Relaxed structures from a DFT study of H on P's site in In4AsP3 (P-43m)

They can include metastable forms and reference structures, such as a clean host or a free molecule. Learned potentials proposed many of the starting structures, and made any amorphous part.

A periodic cell (As6HIn24P17, charge +2), relaxed in r2SCAN+rVV10:
48
Lattice="-5.9341 -5.9341 5.9341 -5.9341 5.9341 5.9341 -5.9341 0 -11.8683" pbc="T T T"
In -7.793 1.216 -7.136
As -5.839 0.041 -5.981
P -8.857 -2.935 -5.942
As -11.847 -0.007 -5.934
P -8.988 3.01 -5.889
As -11.876 -5.804 -5.797
In -7.351 -1.493 -4.465
In -10.415 1.514 -4.354
In -10.233 -4.33 -4.34
H -10.879 -2.974 -2.991
P -8.859 -0.011 -3.035
P -2.98 0.002 -2.962
P -5.971 2.951 -2.986
P -11.91 2.983 -2.949
In -10.218 -1.607 -1.617
In -10.327 4.405 -1.563
In -4.43 -1.532 -1.531
In -13.358 1.487 -1.491
In -7.451 1.489 -1.503
As -11.827 -0.13 -0.139
P -8.855 -3.004 -0.018
As -5.927 -0.007 -0.015
P -8.913 2.953 -0.023
In -10.362 1.442 1.434
In -10.332 -4.377 1.534
In -13.346 -1.501 1.476
In -7.453 -1.479 1.483
In -1.519 -1.5 1.509
In -4.523 1.544 1.546
In -7.481 4.436 1.491
P -3.053 -0.027 2.943
P -11.842 2.925 2.917
P -6.003 -2.977 2.961
P -14.782 -0.002 2.968
P -8.923 -0.018 2.954
P -5.993 3.008 3.008
In -7.458 -4.443 4.436
In -4.477 -1.589 4.415
In -10.414 -1.515 4.381
In -13.31 1.483 4.43
In -7.487 1.501 4.419
In -4.532 4.478 4.492
P -8.981 -3.012 5.914
P -8.908 2.972 5.944
As -11.848 -0.023 5.952
In -7.808 -1.211 7.16
In -10.407 1.551 7.443
P -8.982 0.036 8.97

A periodic cell (As6HIn24P17, charge +4), relaxed in r2SCAN+rVV10:
48
Lattice="-5.9341 -5.9341 5.9341 -5.9341 5.9341 5.9341 -5.9341 0 -11.8683" pbc="T T T"
In -7.82 1.209 -7.185
P -8.828 -2.834 -6.043
As -5.902 0.058 -5.96
P -9.05 3.021 -5.976
In -9.992 -4.711 -4.964
In -7.385 -1.476 -4.413
In -10.445 1.531 -4.404
P -5.902 -2.892 -2.965
P -3.003 0.042 -2.979
P -8.902 0.052 -3.041
P -11.893 3.032 -3.022
P -5.974 2.992 -2.95
H -10.06 -4.914 -2.376
In -13.379 1.575 -1.638
In -7.344 -4.305 -1.478
In -4.415 -1.445 -1.488
In -7.468 1.531 -1.507
In -10.411 4.341 -1.477
In -10.068 -1.165 -1.21
P -8.891 -2.952 0.035
As -5.967 0.029 -0.029
As -0.118 0.035 -0.041
As -11.946 0.119 -0.003
P -8.924 2.964 -0.003
In -13.201 -1.736 1.256
In -10.373 -4.374 1.544
In -1.567 -1.494 1.495
In -7.441 -1.432 1.519
In -4.543 1.574 1.479
In -7.514 4.488 1.475
In -10.352 1.56 1.564
P -5.982 -2.948 2.923
P -3.071 0.017 2.879
P -6.035 3.001 2.918
P -8.923 0.023 2.967
P -14.962 0.184 3.096
In -4.513 -1.516 4.349
In -4.577 4.458 4.332
In -7.492 -4.352 4.353
In -10.42 -1.432 4.39
In -7.484 1.55 4.408
P -8.999 -2.975 5.872
As -11.901 0.025 5.933
As -5.927 0.022 5.9
P -8.921 2.994 5.921
In -7.811 -1.194 7.113
In -10.417 1.572 7.396
P -8.987 0.054 8.914

A periodic cell (As6HIn24P17), relaxed in r2SCAN+rVV10:
48
Lattice="-5.9341 -5.9341 5.9341 -5.9341 5.9341 5.9341 -5.9341 0 -11.8683" pbc="T T T"
In -7.416 -1.442 -10.322
In -7.661 1.608 -7.491
In -10.365 -1.563 -7.356
As -5.875 0.19 -6.125
P -8.79 -2.956 -5.922
P -8.986 3.011 -5.867
As -11.913 -0.144 -5.763
As -11.801 -5.673 -5.655
In -7.315 -1.384 -4.558
In -10.378 1.474 -4.365
In -10.229 -4.026 -4.049
P -8.811 -0.004 -3.018
P -2.943 0.018 -2.957
H -13.182 -2.948 -2.91
P -14.901 0.049 -2.86
P -11.86 2.985 -2.945
In -10.216 -1.887 -1.914
In -10.291 4.478 -1.577
In -4.402 -1.539 -1.546
In -13.292 1.465 -1.461
In -7.421 1.519 -1.522
In -16.387 -1.367 -1.332
As -11.696 -0.229 -0.251
P -8.805 -2.972 -0.028
As -5.922 -0.011 -0.022
P -8.884 2.988 -0.023
In -13.293 -1.472 1.426
In -10.341 1.414 1.387
In -10.292 -4.381 1.476
In -7.421 -1.494 1.509
In -4.503 1.516 1.548
In -7.427 4.415 1.54
P -11.847 -2.964 2.935
P -14.721 0.023 2.926
P -11.817 2.958 2.855
P -5.95 -2.963 3.006
P -8.884 0.005 2.969
P -3.06 -0.023 2.99
P -5.941 2.997 3.091
In -10.362 -1.504 4.408
In -13.269 1.492 4.425
In -7.421 -4.439 4.496
In -7.431 1.445 4.518
P -8.973 -3.002 5.942
As -11.808 -0.011 5.976
P -8.865 2.998 5.968
In -10.349 1.555 7.475
In -7.675 -1.575 7.569

A periodic cell (As6HIn24P17, charge -2), relaxed in r2SCAN+rVV10:
48
Lattice="-5.9341 -5.9341 5.9341 -5.9341 5.9341 5.9341 -5.9341 0 -11.8683" pbc="T T T"
In -7.422 -1.406 -10.361
In -7.501 1.9 -7.629
In -10.338 -1.463 -7.418
As -6.014 0.136 -6.109
P -8.853 -2.968 -5.992
P -9.037 2.99 -5.883
As -11.816 -5.724 -5.803
In -7.411 -1.446 -4.548
In -10.454 1.43 -4.441
In -10.506 -3.837 -4.166
In -13.268 -2.079 -4.152
P -14.761 -0.11 -3.014
P -8.931 -0.06 -2.998
P -2.987 -0.009 -3.014
P -11.886 2.982 -2.991
In -10.336 -1.831 -1.677
In -7.483 1.506 -1.586
In -10.371 4.51 -1.58
H -11.883 -2.92 -1.494
In -4.427 -1.529 -1.535
In -13.368 1.466 -1.543
In -16.344 -1.374 -1.436
As -11.784 -0.09 -0.14
P -8.918 3 -0.069
P -8.818 -3 0.025
As -5.963 0.006 -0.048
In -10.397 -4.434 1.432
In -13.434 -1.425 1.433
In -10.378 1.492 1.416
In -7.401 -1.518 1.517
In -4.459 1.526 1.467
In -7.436 4.4 1.491
P -11.916 -2.943 2.89
P -8.896 0.024 2.927
P -14.908 0.132 2.872
P -11.869 2.976 2.895
P -5.887 -2.984 2.966
P -2.983 0.081 2.979
P -5.939 2.979 3.019
In -7.457 -4.444 4.415
In -10.372 -1.514 4.36
In -13.36 1.476 4.39
In -7.418 1.445 4.488
P -8.952 -2.977 5.863
As -11.836 -0.01 5.918
P -8.869 2.997 5.942
As -6.058 -0.199 6.06
In -10.286 1.471 7.458

A periodic cell (As6HIn24P17, charge -4), relaxed in r2SCAN+rVV10:
48
Lattice="-5.9341 -5.9341 5.9341 -5.9341 5.9341 5.9341 -5.9341 0 -11.8683" pbc="T T T"
In -7.403 -1.362 -10.352
P -8.882 0.112 -8.864
In -7.214 1.941 -7.677
In -10.322 -1.405 -7.402
As -11.775 -5.828 -5.933
P -8.887 -2.948 -5.939
As -6.03 0.109 -5.944
P -8.906 2.99 -5.942
As -11.944 -0.053 -5.834
In -7.481 -1.43 -4.425
In -10.362 1.523 -4.441
In -10.588 -3.995 -4.213
In -13.052 -2 -4.148
H -11.853 -4.652 -2.965
P -5.958 -2.946 -2.965
P -14.712 -0.051 -3.039
P -2.967 -0.002 -2.971
P -11.864 3.029 -2.972
P -9.021 -0.048 -2.906
In -10.675 -1.989 -1.798
In -7.523 1.527 -1.577
In -7.473 -4.408 -1.47
In -4.447 -1.495 -1.503
In -16.253 -1.43 -1.519
In -13.367 1.52 -1.504
In -10.4 4.58 -1.524
As -11.785 -0.049 -0.108
P -8.914 -2.92 0.023
As -5.978 0.043 -0.023
P -8.93 3.036 -0.028
In -10.366 -4.422 1.491
In -7.442 -1.499 1.528
In -13.405 -1.405 1.46
In -10.41 1.529 1.452
In -4.399 1.525 1.461
In -7.423 4.437 1.494
P -11.902 -2.928 2.935
P -14.853 0.114 2.914
P -5.897 -2.926 2.992
P -8.9 0.077 2.964
P -5.912 2.988 2.957
In -7.436 -4.421 4.435
In -10.358 -1.497 4.402
In -7.39 1.528 4.479
P -8.889 -2.922 5.902
As -11.826 0.043 5.95
P -8.875 3.036 5.953
In -10.279 1.525 7.504

A periodic cell (As6HIn24P17, charge -3, atomic moments summing to 0.6 μB), relaxed in r2SCAN+rVV10:
48
Lattice="-5.9341 -5.9341 5.9341 -5.9341 5.9341 5.9341 -5.9341 0 -11.8683" pbc="T T T"
In -7.423 -1.393 -10.354
In -7.367 1.806 -7.753
In -10.386 -1.455 -7.363
As -6.003 0.136 -6.008
P -8.902 2.986 -5.983
As -11.797 -5.796 -5.87
P -8.892 -2.944 -5.9
As -11.964 -0.08 -5.779
In -7.436 -1.4 -4.46
In -10.359 1.536 -4.462
In -10.432 -4.118 -4.125
In -13.171 -1.865 -3.978
H -11.862 -4.537 -2.967
P -5.949 -2.951 -3.001
P -14.793 0.023 -2.981
P -8.94 0.025 -2.959
P -2.967 0.025 -2.971
P -11.867 3.018 -2.975
In -10.559 -1.86 -1.956
In -7.481 1.56 -1.56
In -7.441 -4.419 -1.484
In -4.443 -1.496 -1.53
In -16.298 -1.401 -1.481
In -13.371 1.538 -1.483
In -10.38 4.541 -1.527
As -11.768 -0.077 -0.162
P -8.934 -2.913 -0.058
As -5.971 0.035 -0.034
P -8.919 3.027 -0.013
In -13.349 -1.456 1.419
In -10.399 1.495 1.438
In -10.351 -4.404 1.46
In -7.473 -1.5 1.486
In -4.426 1.522 1.474
In -7.428 4.437 1.523
P -11.853 -2.927 2.94
P -14.781 0.03 2.926
P -5.946 -2.925 2.982
P -3.024 0.029 2.994
P -8.9 0.054 2.962
P -5.92 2.983 2.994
In -10.326 -1.502 4.437
In -7.449 -4.403 4.465
In -7.401 1.493 4.491
P -8.884 3.026 5.937
P -8.864 -2.91 5.982
As -11.829 0.029 5.959
In -10.32 1.555 7.485

A periodic cell (As6HIn24P17, charge -1, atomic moments summing to 0.5 μB), relaxed in r2SCAN+rVV10:
48
Lattice="-5.9341 -5.9341 5.9341 -5.9341 5.9341 5.9341 -5.9341 0 -11.8683" pbc="T T T"
In -7.428 -1.429 -10.316
P -8.916 0.042 -8.838
In -7.478 1.705 -7.465
In -10.338 -1.515 -7.387
As -5.898 0.109 -6.027
P -8.82 -2.965 -5.937
P -8.994 2.994 -5.864
As -11.91 -0.082 -5.845
As -11.805 -5.697 -5.691
In -7.368 -1.434 -4.505
In -10.386 1.47 -4.372
In -13.446 -1.645 -4.349
In -10.336 -3.969 -4.081
P -8.884 -0.053 -2.976
P -5.956 2.969 -3.004
H -13.1 -2.923 -2.949
P -14.855 -0.002 -2.935
P -2.947 -0.002 -2.947
P -11.874 2.981 -2.946
In -10.333 -1.95 -1.845
In -10.32 4.476 -1.558
In -4.422 -1.542 -1.527
In -13.331 1.459 -1.49
In -7.448 1.487 -1.53
In -16.35 -1.371 -1.364
As -11.75 -0.213 -0.217
P -8.831 -2.979 0.009
As -5.917 0.003 0
P -8.894 2.976 -0.029
In -13.364 -1.459 1.447
In -10.366 1.419 1.392
In -10.316 -4.408 1.504
In -7.42 -1.498 1.519
In -7.434 4.413 1.519
In -4.448 1.525 1.554
P -14.797 0.058 2.927
P -11.84 2.935 2.891
P -5.931 -2.962 3.007
P -8.896 0.014 2.964
P -5.934 3.013 3.056
In -10.383 -1.511 4.394
In -13.32 1.486 4.437
In -7.429 -4.437 4.487
In -7.433 1.489 4.483
P -8.97 -2.981 5.909
As -11.826 -0.007 5.96
P -8.875 3.001 5.972
In -10.343 1.53 7.479

A periodic cell (As6HIn24P17, charge +1, atomic moments summing to 0.5 μB), relaxed in r2SCAN+rVV10:
48
Lattice="-5.9341 -5.9341 5.9341 -5.9341 5.9341 5.9341 -5.9341 0 -11.8683" pbc="T T T"
In -7.652 1.632 -7.549
As -5.94 0.165 -6.12
P -8.832 -2.935 -5.967
P -9.011 3.006 -5.905
As -11.923 -5.772 -5.758
As -11.964 -0.147 -5.788
In -7.357 -1.416 -4.547
In -10.188 -4.336 -4.356
In -10.429 1.468 -4.425
P -8.847 0.015 -3.053
H -10.73 -2.969 -3.003
P -2.988 0.001 -2.973
P -11.883 2.979 -2.975
P -5.938 2.956 -2.992
In -10.17 -1.598 -1.625
In -4.438 -1.53 -1.534
In -13.345 1.483 -1.523
In -7.458 1.525 -1.524
In -10.36 4.451 -1.546
As -11.821 -0.144 -0.152
P -8.845 -3.015 -0.011
As -5.984 -0.028 -0.036
P -8.93 2.972 -0.027
In -10.364 1.436 1.429
In -10.364 -4.427 1.479
In -13.357 -1.533 1.457
In -7.452 -1.511 1.513
In -1.559 -1.49 1.549
In -4.554 1.492 1.519
In -7.473 4.397 1.53
P -11.852 2.967 2.867
P -5.968 -2.976 2.986
P -14.759 -0.014 2.963
P -8.92 -0.016 2.963
P -3.088 -0.016 2.963
P -5.988 2.966 3.06
In -7.488 -4.417 4.44
In -10.397 -1.501 4.413
In -13.298 1.505 4.404
In -4.489 -1.53 4.482
In -7.481 1.439 4.501
In -4.56 4.52 4.546
P -9.012 -3.022 5.932
As -11.873 -0.024 5.96
P -8.919 2.973 5.952
In -10.39 1.52 7.446
In -7.686 -1.61 7.563
P -9.001 0.023 8.992

A periodic cell (As6HIn24P17, charge +3, atomic moments summing to 0.4 μB), relaxed in r2SCAN+rVV10:
48
Lattice="-5.9341 -5.9341 5.9341 -5.9341 5.9341 5.9341 -5.9341 0 -11.8683" pbc="T T T"
In -7.587 1.511 -7.465
P -8.841 -2.835 -6.05
As -5.962 0.087 -6.003
P -9.021 2.997 -5.989
In -10.036 -4.676 -4.956
In -10.428 1.514 -4.454
In -7.414 -1.444 -4.441
P -5.917 -2.888 -2.995
P -2.996 0.043 -2.981
P -8.919 0.05 -3.033
P -11.887 3.014 -3.034
P -5.955 2.975 -2.952
H -10.108 -4.913 -2.365
In -13.391 1.57 -1.635
In -7.355 -4.298 -1.482
In -4.431 -1.443 -1.503
In -7.48 1.53 -1.503
In -10.443 4.352 -1.461
In -10.177 -1.25 -1.292
P -8.904 -2.951 0.026
As -5.982 0.024 -0.027
As -0.13 0.026 -0.041
As -11.964 0.109 0.004
P -8.925 2.979 -0.002
In -13.223 -1.739 1.283
In -10.38 -4.415 1.503
In -1.585 -1.478 1.523
In -7.458 -1.439 1.518
In -10.353 1.549 1.541
In -4.517 1.548 1.47
In -7.492 4.471 1.5
P -5.973 -2.936 2.932
P -3.048 0.05 2.917
P -6.009 2.978 2.942
P -8.929 0.029 2.971
P -14.974 0.192 3.083
In -7.499 -4.337 4.368
In -4.511 -1.462 4.366
In -10.403 -1.435 4.414
In -7.489 1.534 4.441
In -4.55 4.46 4.362
P -8.983 -2.961 5.899
As -11.908 0.028 5.931
P -8.931 3.008 5.925
As -5.979 -0.023 5.95
In -7.654 -1.413 7.363
In -10.406 1.563 7.399
P -8.989 0.049 8.913

A periodic cell (As6HIn24P17, charge +1, atomic moments summing to 0.5 μB), relaxed in r2SCAN+rVV10:
48
Lattice="-5.9341 -5.9341 5.9341 -5.9341 5.9341 5.9341 -5.9341 0 -11.8683" pbc="T T T"
In -7.672 1.609 -7.566
As -5.951 0.153 -6.139
P -8.848 -2.943 -5.978
P -9.02 2.992 -5.919
As -11.94 -5.794 -5.784
As -11.979 -0.165 -5.803
In -7.365 -1.426 -4.561
In -10.213 -4.351 -4.391
In -10.438 1.45 -4.445
P -8.867 -0.008 -3.07
H -10.777 -2.958 -3.025
P -2.994 -0.014 -2.996
P -5.946 2.938 -3.011
P -11.89 2.962 -2.99
In -10.227 -1.631 -1.68
In -4.447 -1.543 -1.558
In -10.374 4.44 -1.565
In -13.356 1.471 -1.533
In -7.474 1.504 -1.548
As -11.833 -0.16 -0.168
P -8.875 -3.023 -0.055
As -5.995 -0.044 -0.059
P -8.937 2.96 -0.049
In -13.369 -1.542 1.446
In -10.368 1.419 1.404
In -10.367 -4.438 1.457
In -7.47 -1.533 1.477
In -1.565 -1.511 1.531
In -4.564 1.476 1.495
In -7.476 4.382 1.508
P -11.858 2.949 2.844
P -14.781 -0.007 2.943
P -8.928 -0.035 2.938
P -3.102 -0.038 2.941
P -5.978 -2.992 2.955
P -5.997 2.946 3.041
In -7.495 -4.432 4.416
In -10.401 -1.517 4.393
In -13.302 1.496 4.389
In -4.511 -1.544 4.461
In -7.492 1.419 4.481
In -4.57 4.503 4.526
P -9.014 -3.039 5.914
As -11.875 -0.037 5.94
P -8.927 2.96 5.929
In -10.388 1.503 7.428
In -7.678 -1.65 7.57
P -9.005 0.007 8.978

A periodic cell (As12HIn48P35, charge +2), relaxed in r2SCAN+rVV10:
96
Lattice="5.9341 11.8683 5.9341 5.9341 5.9341 -11.8683 -5.9341 11.8683 -5.9341" pbc="T T T"
P 2.969 11.87 -14.827
P 3.011 17.808 -14.785
In 4.417 13.395 -13.382
In 1.52 16.271 -13.398
As -0.015 11.881 -11.862
P 2.973 14.847 -11.853
As 0.055 17.799 -11.855
P 3.014 20.73 -11.871
As 5.95 6.061 -11.731
In 4.099 10.671 -10.663
In 1.456 13.429 -10.366
In 4.448 16.314 -10.366
In 4.439 22.247 -10.37
In -1.519 16.294 -10.349
In 1.53 19.341 -10.33
H 6.927 8.909 -8.894
P -2.98 11.894 -8.877
P 2.92 11.913 -8.859
P -0.008 14.871 -8.871
P 5.952 14.859 -8.898
P 2.983 17.808 -8.908
P 0.013 20.772 -8.887
P 5.922 20.754 -8.922
P 2.963 23.728 -8.915
P 5.933 26.693 -8.895
In 7.594 10.285 -7.527
In 1.446 10.358 -7.45
In 7.383 22.248 -7.482
In -1.506 13.378 -7.429
In 4.472 13.392 -7.443
In 1.545 16.31 -7.43
In 7.463 16.315 -7.436
In 4.424 19.318 -7.432
In 1.516 22.24 -7.43
In 4.409 25.241 -7.449
In 4.091 7.132 -7.141
As 5.968 11.752 -6.061
P 8.846 20.739 -5.964
P 2.967 2.976 -5.94
P -2.975 8.92 -5.912
P 2.923 8.947 -5.902
As 0.006 11.888 -5.919
P 2.994 14.823 -5.94
P 8.912 14.841 -5.939
P -2.928 14.888 -5.923
As 0.068 17.843 -5.928
As 5.93 17.8 -5.941
P 2.974 20.783 -5.928
In 7.452 13.314 -4.499
In 1.464 7.423 -4.396
In -1.499 10.37 -4.431
In 4.475 10.363 -4.422
In 1.537 13.379 -4.423
In -1.421 16.326 -4.445
In 4.429 16.299 -4.426
In 10.382 16.282 -4.425
In 7.367 19.331 -4.414
In 1.529 19.359 -4.382
In 4.398 22.257 -4.42
In -4.289 13.466 -4.333
P 0.002 2.98 -2.975
P 2.976 5.952 -2.957
P 2.994 11.858 -2.985
P 0.029 14.834 -2.967
P 5.93 14.775 -3.028
P -2.911 17.816 -3.003
P 2.975 17.803 -2.963
P 8.839 17.768 -3.012
P 5.888 20.781 -2.958
P 0.001 8.919 -2.95
P 0.02 20.823 -2.913
In 1.522 4.41 -1.532
In 4.453 7.438 -1.489
In 1.554 10.353 -1.506
In -1.418 13.353 -1.478
In 4.435 13.364 -1.508
In 7.384 16.227 -1.523
In 1.527 16.293 -1.504
In -1.478 19.323 -1.493
In 4.399 19.312 -1.488
In 1.501 22.307 -1.427
As 0.056 5.957 -0.005
P 2.999 8.899 0.012
As 0.069 11.849 0.021
As 5.945 11.876 0.004
P 2.985 14.832 -0.004
As 0.019 17.8 -0.004
As 5.93 17.795 -0.015
In 1.535 7.48 1.536
In 4.451 10.372 1.52
In 1.549 13.381 1.524
In 7.444 13.385 1.506
In 4.421 16.302 1.503
In 1.509 19.308 1.511
P 3.004 11.877 2.991
In 4.466 13.387 4.43

A periodic cell (As12HIn48P35), relaxed in r2SCAN+rVV10:
96
Lattice="5.9341 11.8683 5.9341 5.9341 5.9341 -11.8683 -5.9341 11.8683 -5.9341" pbc="T T T"
As 0.117 18.047 -17.549
In 1.602 19.701 -15.9
P 2.979 11.873 -14.815
P 0.001 14.863 -14.827
In 1.514 16.342 -13.385
In 4.43 13.323 -13.285
As -0.046 17.949 -12.005
As -0.023 11.901 -11.872
P 2.965 14.868 -11.859
P 3.022 20.764 -11.894
As 5.897 11.75 -11.721
In 1.469 13.435 -10.373
In 4.47 16.302 -10.367
In -1.522 16.389 -10.426
In 1.518 19.343 -10.414
In 4.44 22.24 -10.385
In 4.197 10.296 -10.281
In 7.456 25.267 -10.331
P 2.969 17.815 -8.954
P -0.023 8.92 -8.898
H 4.57 8.909 -8.908
P -2.972 11.908 -8.877
P 2.891 11.93 -8.865
P 5.959 14.826 -8.903
P -0.023 14.919 -8.93
P 0.017 20.783 -8.925
P 5.938 20.769 -8.922
P 2.968 23.737 -8.929
In 7.541 9.993 -7.829
In 4.19 7.52 -7.525
In 1.552 16.307 -7.46
In 4.407 19.324 -7.471
In 1.513 22.242 -7.453
In 7.403 22.255 -7.458
In 4.405 25.267 -7.465
In 1.44 10.405 -7.418
In 4.492 13.33 -7.432
In -1.513 13.432 -7.44
In 7.463 16.296 -7.449
In 10.426 19.305 -7.37
As 6.07 11.652 -6.179
P 2.994 14.804 -5.961
As 5.89 17.781 -5.979
P 8.826 20.74 -5.97
P 2.956 2.993 -5.947
P -2.964 8.93 -5.906
P 2.902 8.959 -5.899
As -0.039 11.905 -5.904
P -2.926 14.882 -5.902
P 8.936 14.855 -5.938
As 0.093 17.857 -5.941
P 2.981 20.797 -5.939
In 7.45 13.274 -4.566
In 4.5 10.395 -4.495
In -1.422 16.356 -4.46
In 7.353 19.299 -4.462
In 1.481 7.426 -4.41
In -1.503 10.36 -4.378
In 1.524 13.384 -4.424
In 4.414 16.283 -4.438
In 10.406 16.348 -4.449
In 1.538 19.38 -4.377
In 4.411 22.264 -4.416
P 5.943 14.758 -3.061
P 3.008 11.853 -3.006
P 0.027 14.844 -2.963
P -2.894 17.806 -2.966
P 2.982 17.809 -2.964
P 8.819 17.774 -3.029
P 0.006 2.984 -2.944
P 2.96 5.953 -2.944
P -0.004 8.865 -2.91
P -2.918 11.898 -2.926
P 0.052 20.856 -2.884
In 7.393 16.243 -1.552
In 1.513 4.427 -1.464
In 4.468 7.449 -1.512
In 1.576 10.328 -1.524
In -1.413 13.341 -1.454
In 4.44 13.366 -1.526
In 1.523 16.301 -1.5
In -1.467 19.327 -1.499
In 4.412 19.328 -1.493
In 1.505 22.378 -1.364
P 3.001 8.873 0.02
As 0.109 11.837 0.022
As 5.945 11.875 0.002
P 2.996 14.836 -0.005
As 0.037 17.82 0.014
As 5.931 17.79 -0.019
In 1.537 7.406 1.532
In 4.454 10.359 1.528
In 1.57 13.379 1.537
In 7.439 13.4 1.515
In 4.433 16.299 1.519
P 3.029 11.879 3.013

A periodic cell (As12HIn48P35, charge +1, atomic moments summing to 0.5 μB), relaxed in r2SCAN+rVV10:
96
Lattice="5.9341 11.8683 5.9341 5.9341 5.9341 -11.8683 -5.9341 11.8683 -5.9341" pbc="T T T"
P 2.962 11.88 -14.821
P -0.017 14.857 -14.831
P 3.013 17.801 -14.773
In 1.475 16.322 -13.368
In 4.415 13.338 -13.31
As -0.06 17.934 -11.987
P 2.956 14.868 -11.866
P 3.026 20.741 -11.856
As 5.955 6.087 -11.72
As 5.88 11.773 -11.747
In 1.474 13.419 -10.382
In 7.429 13.374 -10.37
In 4.439 16.316 -10.372
In -1.53 16.373 -10.419
In 1.481 19.326 -10.391
In 4.443 22.256 -10.354
In 4.254 10.283 -10.264
In 7.437 25.266 -10.34
H 7.119 8.921 -8.896
P -2.985 11.912 -8.886
P 2.898 11.912 -8.867
P 5.941 14.849 -8.913
P -0.018 14.908 -8.936
P 2.953 17.823 -8.944
P 5.934 20.774 -8.907
P 2.951 23.746 -8.919
In 4.231 7.53 -7.528
In 7.634 10.292 -7.537
In -1.506 13.424 -7.468
In 4.447 13.378 -7.46
In 1.529 16.314 -7.459
In 4.394 19.332 -7.465
In 4.396 25.265 -7.455
In 1.43 10.408 -7.422
In 7.439 16.315 -7.449
In 10.37 19.335 -7.416
In 1.498 22.25 -7.443
In 7.404 22.264 -7.446
As 5.977 11.754 -6.083
P 2.972 14.826 -5.957
As 5.879 17.797 -5.972
P -2.981 8.932 -5.91
P 2.9 8.96 -5.918
As -0.049 11.912 -5.912
P -2.928 14.916 -5.948
P 8.906 14.86 -5.945
As 0.061 17.857 -5.948
P 8.831 20.747 -5.947
P 2.965 20.8 -5.939
As 5.902 23.766 -5.935
In 4.453 10.373 -4.457
In 7.437 13.326 -4.512
In -1.425 16.345 -4.455
In 7.343 19.31 -4.455
In 1.476 7.431 -4.42
In -1.499 10.349 -4.4
In 1.515 13.387 -4.434
In 4.404 16.298 -4.436
In 10.355 16.321 -4.422
In 1.52 19.371 -4.396
In 4.398 22.263 -4.418
In -4.243 13.476 -4.338
P -0.013 2.99 -2.959
P 2.956 5.959 -2.957
P 5.937 8.919 -2.98
P 2.985 11.87 -2.998
P 5.924 14.794 -3.034
P 0.025 14.857 -2.968
P -2.898 17.847 -3.009
P 2.966 17.82 -2.97
P 8.817 17.798 -3.018
P 5.898 20.795 -2.963
P -0.01 8.876 -2.922
P 0.026 20.846 -2.917
In 1.476 4.459 -1.498
In 4.443 7.457 -1.512
In 1.546 10.35 -1.524
In -1.421 13.368 -1.482
In 4.425 13.379 -1.519
In 1.519 16.317 -1.499
In 7.388 16.268 -1.53
In 4.399 19.336 -1.499
In -1.475 19.35 -1.495
In 1.5 22.335 -1.419
P 2.979 8.893 0.008
As 0.066 11.853 0.011
As 5.929 11.887 0.001
P 2.976 14.844 -0.006
P 8.882 14.863 -0.013
As 0.011 17.823 0.007
As 5.914 17.808 -0.017
In 4.432 10.373 1.514
In 1.538 13.389 1.523
In 7.425 13.405 1.508
In 4.413 16.311 1.509
P 2.994 11.882 2.99

A periodic cell (As6HIn24P17, charge +2), relaxed in r2SCAN+rVV10:
48
Lattice="-5.9341 -5.9341 5.9341 -5.9341 5.9341 5.9341 -5.9341 0 -11.8683" pbc="T T T"
In -7.774 1.208 -7.144
P -8.89 -2.897 -5.963
As -11.846 0.003 -5.924
As -5.871 0.005 -5.934
P -8.91 3.039 -5.903
In -10.025 -4.734 -4.722
In -7.394 -1.509 -4.403
In -10.36 1.523 -4.425
In -13.382 4.378 -4.409
In -13.294 -1.44 -4.324
H -11.877 -2.124 -2.964
P -8.889 0.009 -3.008
P -2.969 0.014 -2.963
P -11.868 2.953 -2.965
P -14.849 0.006 -2.929
P -5.883 2.942 -2.902
In -10.429 -1.428 -1.592
In -7.414 -4.4 -1.495
In -4.427 -1.5 -1.513
In -13.379 1.521 -1.511
In -7.447 1.495 -1.484
In -10.359 4.377 -1.515
P -8.979 -2.947 -0.098
As -11.894 0.006 -0.003
As -5.928 -0.004 -0.002
As -0.067 0.002 0.005
P -8.898 2.962 0.011
In -10.33 -4.387 1.522
In -7.482 -1.502 1.45
In -10.332 1.482 1.506
In -4.457 1.534 1.503
In -7.447 4.431 1.524
In -13.276 -1.544 1.563
P -5.985 -2.994 2.911
P -3.023 -0.042 2.931
P -14.781 -0.044 3.014
P -8.903 -0.032 2.972
P -11.843 2.949 2.957
P -5.964 2.947 2.986
In -7.476 -4.387 4.42
In -4.527 -1.543 4.381
In -7.475 1.481 4.439
In -4.477 4.428 4.406
In -10.32 -1.503 4.499
As -11.88 -0.006 5.945
P -8.909 2.965 5.931
P -8.821 -2.947 6.043
In -10.358 1.494 7.423

A periodic cell (As6HIn24P17, charge +2), relaxed in r2SCAN+rVV10:
48
Lattice="-5.9341 -5.9341 5.9341 -5.9341 5.9341 5.9341 -5.9341 0 -11.8683" pbc="T T T"
In -7.788 1.206 -7.139
As -11.818 0.007 -5.964
As -11.88 -5.896 -5.901
P -8.892 -2.968 -5.933
As -5.89 0.008 -5.933
P -8.968 3 -5.886
In -10.427 -4.314 -4.405
In -7.402 -1.545 -4.433
In -10.424 1.525 -4.359
H -11.501 -3.161 -3.502
P -8.853 0.024 -3.012
P -2.996 0 -2.981
P -14.862 -0.016 -2.925
P -11.901 2.988 -2.943
In -4.417 -1.511 -1.504
In -13.386 1.513 -1.511
In -7.418 1.535 -1.488
In -10.344 4.428 -1.536
In -10.045 -1.243 -1.237
P -8.852 -3.007 0.035
As -11.911 -0.01 0.005
As -5.935 -0.008 -0.006
P -8.922 2.963 -0.014
In -10.381 -4.384 1.547
In -7.402 -1.498 1.538
In -10.349 1.508 1.519
In -4.499 1.533 1.524
In -7.478 4.427 1.498
In -13.415 -1.481 1.551
P -3.021 -0.023 2.922
P -5.944 -3.006 2.971
P -11.891 -2.94 2.971
P -8.899 -0.015 2.966
P -14.89 0.066 2.957
P -11.854 2.955 2.975
P -5.976 2.984 2.978
In -7.456 -4.466 4.407
In -4.435 -1.573 4.405
In -10.382 -1.486 4.418
In -13.352 1.487 4.414
In -7.47 1.514 4.418
In -4.496 4.436 4.446
P -8.95 -3.026 5.9
As -11.88 -0.015 5.943
P -8.903 2.959 5.943
In -7.68 -1.303 7.182
In -10.374 1.505 7.425
In -7.437 4.42 7.423
